Relaxed structures: C2/c BiVO4(010) on C2/c LuNbO4(010)

1 cell of BiVO4(010) on 1 of LuNbO4(010), with [001] along [001]; the film is strained by +3.1% and −4.1% in the plane and +0.8% along its normal. The learned potential PET-MAD placed the film on the substrate, for up to three pairs of terminations. DFT then relaxed up to 6 Å on each side of the interface, with the rest of the substrate held and the rest of the film rigid, and the same atoms of each slab alone.

The interface (8 Bi, 8 Lu, 8 Nb, 64 O and 8 V atoms), relaxed in r2SCAN+rVV10:
96
Lattice="5.0189 0 0 0.3461 5.1506 0 0 0 57.6" pbc="T T F"
O 2.729 1.109 6.891
O 5.15 4.057 6.894
Nb 3.762 0.005 7.922
Lu 1.424 2.579 7.89
O 4.988 1.246 8.766
O 2.89 3.906 8.76
O 2.425 1.306 9.563
O 0.434 3.845 9.567
Nb 1.255 0.002 10.342
Lu 3.938 2.576 10.578
O 5.065 0.864 11.457
O 2.81 4.286 11.455
O 2.639 1.707 12.299
O 5.235 3.443 12.299
Lu 3.764 0 13.209
Nb 1.428 2.575 13.406
O 0.281 1.284 14.243
O 2.575 3.867 14.243
O 2.79 1.284 14.924
O 5.084 3.867 14.924
Nb 3.937 2.575 15.761
Lu 1.255 0 15.958
O 0.13 1.707 16.868
O 2.726 3.443 16.868
O 2.553 0.868 17.654
O 0.303 4.283 17.654
Lu 1.428 2.575 18.564
Nb 3.764 0 18.761
O 4.911 1.291 19.598
O 2.963 3.86 19.598
O 2.402 1.291 20.279
O 0.454 3.86 20.279
Nb 1.255 0 21.116
Lu 3.937 2.575 21.313
O 5.062 0.868 22.223
O 2.812 4.283 22.223
O 2.642 1.706 23.002
O 5.232 3.445 23.002
Lu 3.763 0 23.918
Nb 1.427 2.575 24.102
O 0.275 1.295 24.942
O 2.578 3.854 24.942
O 2.788 1.256 25.632
O 5.084 3.892 25.632
Nb 3.936 2.574 26.436
Lu 1.6 5.149 26.672
O 0.144 1.742 27.541
O 2.708 3.406 27.541
O 2.539 0.754 28.428
O 0.313 4.394 28.428
Bi 1.426 2.574 29.406
V 4.108 5.148 29.397
O 4.516 1.236 30.303
O 3.353 3.91 30.303
O 2.012 1.264 31.448
O 0.842 3.883 31.448
Bi 3.936 2.573 32.347
V 1.599 5.149 32.324
O 5.041 0.726 33.288
O 2.83 4.421 33.287
O 2.655 1.846 34.283
O 5.214 3.3 34.283
Bi 4.108 5.148 35.227
V 1.426 2.572 35.25
O 0.661 1.306 36.135
O 2.189 3.84 36.134
O 3.17 1.307 37.255
O 4.698 3.841 37.256
V 3.935 2.573 38.141
Bi 1.599 5.148 38.165
O 0.146 1.846 39.109
O 2.706 3.298 39.11
O 2.532 0.724 40.111
O 0.319 4.421 40.111
Bi 1.426 2.573 41.055
V 4.108 5.148 41.078
O 4.526 1.265 41.962
O 3.343 3.881 41.963
O 2.015 1.266 43.084
O 0.834 3.882 43.084
Bi 3.935 2.573 43.993
V 1.599 5.148 43.969
O 5.042 0.722 44.938
O 2.828 4.422 44.937
O 2.604 1.878 45.995
O 0.242 3.269 45.993
Bi 4.109 5.147 46.932
V 1.423 2.573 46.996
O 0.584 1.263 47.818
O 2.276 3.874 47.82
O 3.022 1.276 48.84
O 4.861 3.847 48.815
V 3.943 2.57 49.685
Bi 1.604 5.141 49.658
O 5.028 1.783 50.663
O 2.866 3.384 50.656

The strained slab of C2/c BiVO4(010) alone (8 Bi, 32 O and 8 V atoms), relaxed in r2SCAN+rVV10:
48
Lattice="5.0189 0 0 0.3461 5.1506 0 0 0 35.84" pbc="T T F"
O 2.601 0.756 6.873
O 5.106 4.3 6.887
V 3.71 0.013 7.848
Bi 1.392 2.607 7.875
O 4.644 1.344 8.639
O 3.139 3.928 8.781
O 2.067 1.339 9.714
O 0.715 3.853 9.696
V 1.609 5.144 10.517
Bi 3.929 2.585 10.589
O 0.081 0.679 11.517
O 2.777 4.447 11.537
O 2.654 1.842 12.594
O 5.213 3.296 12.594
Bi 4.106 5.144 13.537
V 1.424 2.569 13.561
O 0.659 1.302 14.446
O 2.187 3.837 14.444
O 3.169 1.303 15.566
O 4.696 3.837 15.566
V 3.933 2.569 16.451
Bi 1.597 5.145 16.475
O 0.144 1.843 17.419
O 2.704 3.294 17.421
O 2.53 0.721 18.422
O 0.317 4.418 18.422
Bi 1.424 2.569 19.365
V 4.106 5.144 19.389
O 4.524 1.262 20.272
O 3.341 3.878 20.274
O 2.014 1.262 21.394
O 0.832 3.878 21.394
Bi 3.933 2.569 22.303
V 1.597 5.145 22.279
O 5.04 0.719 23.249
O 2.826 4.418 23.247
O 2.602 1.874 24.305
O 0.24 3.266 24.303
Bi 4.107 5.143 25.242
V 1.421 2.57 25.306
O 0.582 1.259 26.129
O 2.275 3.87 26.131
O 4.859 3.844 27.125
O 3.02 1.272 27.15
V 3.941 2.566 27.996
Bi 1.602 5.137 27.968
O 5.027 1.78 28.973
O 2.864 3.38 28.967

The interface (8 Bi, 8 Lu, 8 Nb, 64 O and 8 V atoms), relaxed in r2SCAN+rVV10:
96
Lattice="5.0189 0 0 0.3461 5.1506 0 0 0 57.6" pbc="T T F"
O 2.729 1.109 6.679
O 5.15 4.057 6.682
Nb 3.762 0.005 7.71
Lu 1.424 2.579 7.678
O 2.89 3.906 8.548
O 4.988 1.246 8.554
O 2.425 1.306 9.351
O 0.434 3.845 9.355
Nb 1.255 0.002 10.13
Lu 3.938 2.576 10.366
O 5.065 0.864 11.245
O 2.81 4.286 11.243
O 2.639 1.707 12.087
O 5.235 3.443 12.087
Lu 3.764 0 12.997
Nb 1.428 2.575 13.194
O 0.281 1.284 14.031
O 2.575 3.867 14.031
O 2.79 1.284 14.712
O 5.084 3.867 14.712
Nb 3.937 2.575 15.549
Lu 1.255 0 15.746
O 0.13 1.707 16.656
O 2.726 3.443 16.656
O 2.553 0.868 17.442
O 0.303 4.283 17.442
Lu 1.428 2.575 18.352
Nb 3.764 0 18.549
O 4.911 1.291 19.386
O 2.963 3.86 19.386
O 2.402 1.291 20.067
O 0.454 3.86 20.067
Nb 1.255 0 20.904
Lu 3.937 2.575 21.101
O 5.062 0.868 22.011
O 2.812 4.283 22.011
O 2.638 1.702 22.801
O 5.234 3.447 22.8
Lu 4.106 5.147 23.7
Nb 1.423 2.57 23.912
O 0.197 1.316 24.719
O 2.648 3.824 24.724
O 2.647 1.283 25.433
O 5.218 3.855 25.435
Nb 3.931 2.57 26.134
Lu 1.601 5.144 26.536
O 4.805 1.497 27.341
O 3.089 3.658 27.352
O 2.087 1.03 28.496
O 0.78 4.093 28.573
Bi 4.083 2.667 29.476
V 1.317 0.013 29.579
O 0.146 0.881 30.513
O 2.936 4.392 30.482
O 2.74 1.87 31.416
O 0.327 3.41 31.355
Bi 3.85 0.066 32.363
V 1.516 2.635 32.361
O 0.735 1.41 33.268
O 2.26 3.885 33.262
O 3.243 1.365 34.399
O 4.771 3.899 34.399
Bi 1.325 0.056 35.308
V 4.008 2.631 35.284
O 0.218 1.905 36.252
O 2.779 3.356 36.253
O 2.605 0.783 37.255
O 0.392 4.48 37.255
V 3.835 0.056 38.222
Bi 1.499 2.631 38.198
O 4.598 1.323 39.105
O 3.416 3.94 39.107
O 2.088 1.324 40.227
O 0.907 3.941 40.227
V 1.326 0.056 41.112
Bi 4.008 2.631 41.136
O 0.096 0.781 42.081
O 2.901 4.48 42.08
O 2.728 1.904 43.083
O 0.268 3.358 43.083
Bi 3.835 0.056 44.026
V 1.498 2.631 44.05
O 0.733 1.365 44.935
O 2.262 3.899 44.933
O 3.26 1.386 46.054
O 4.74 3.884 46.086
Bi 1.345 0.071 47.017
V 4.026 2.613 46.956
O 0.251 1.905 47.91
O 2.8 3.371 47.957
O 2.653 0.858 48.793
O 0.539 4.44 48.966
V 3.814 0.011 49.818
Bi 1.669 2.69 49.773
O 3.3 3.949 50.656
O 4.376 1.121 50.856

The strained slab of C2/c BiVO4(010) alone (8 Bi, 32 O and 8 V atoms), relaxed in r2SCAN+rVV10:
48
Lattice="5.0189 0 0 0.3461 5.1506 0 0 0 35.84" pbc="T T F"
O 1.848 1.107 6.733
O 0.773 3.929 6.936
Bi 4.166 2.675 7.814
V 1.634 5.144 7.768
O 3.034 4.423 8.62
O 0.123 0.845 8.793
O 0.272 3.358 9.629
O 2.744 1.887 9.674
Bi 3.838 0.057 10.574
V 1.5 2.597 10.627
O 0.734 1.367 11.528
O 2.219 3.865 11.497
O 3.228 1.35 12.653
O 4.755 3.884 12.654
V 3.993 2.616 13.538
Bi 1.31 0.041 13.562
O 0.203 1.89 14.506
O 2.763 3.341 14.508
O 2.589 0.768 15.509
O 0.377 4.465 15.509
V 3.82 0.041 16.476
Bi 1.483 2.616 16.452
O 4.583 1.308 17.36
O 3.401 3.925 17.361
O 2.073 1.309 18.482
O 0.891 3.925 18.481
V 1.31 0.041 19.366
Bi 3.993 2.616 19.39
O 0.081 0.766 20.336
O 2.886 4.465 20.334
O 2.713 1.889 21.337
O 0.253 3.343 21.337
Bi 3.82 0.041 22.28
V 1.483 2.616 22.304
O 0.718 1.35 23.189
O 2.247 3.884 23.188
O 3.244 1.371 24.308
O 4.724 3.869 24.34
V 4.01 2.598 25.21
Bi 1.33 0.056 25.272
O 0.235 1.89 26.164
O 2.785 3.356 26.211
O 2.637 0.843 27.047
O 0.523 4.425 27.22
Bi 1.654 2.675 28.027
V 4.145 5.146 28.072
O 3.285 3.933 28.91
O 4.361 1.106 29.111
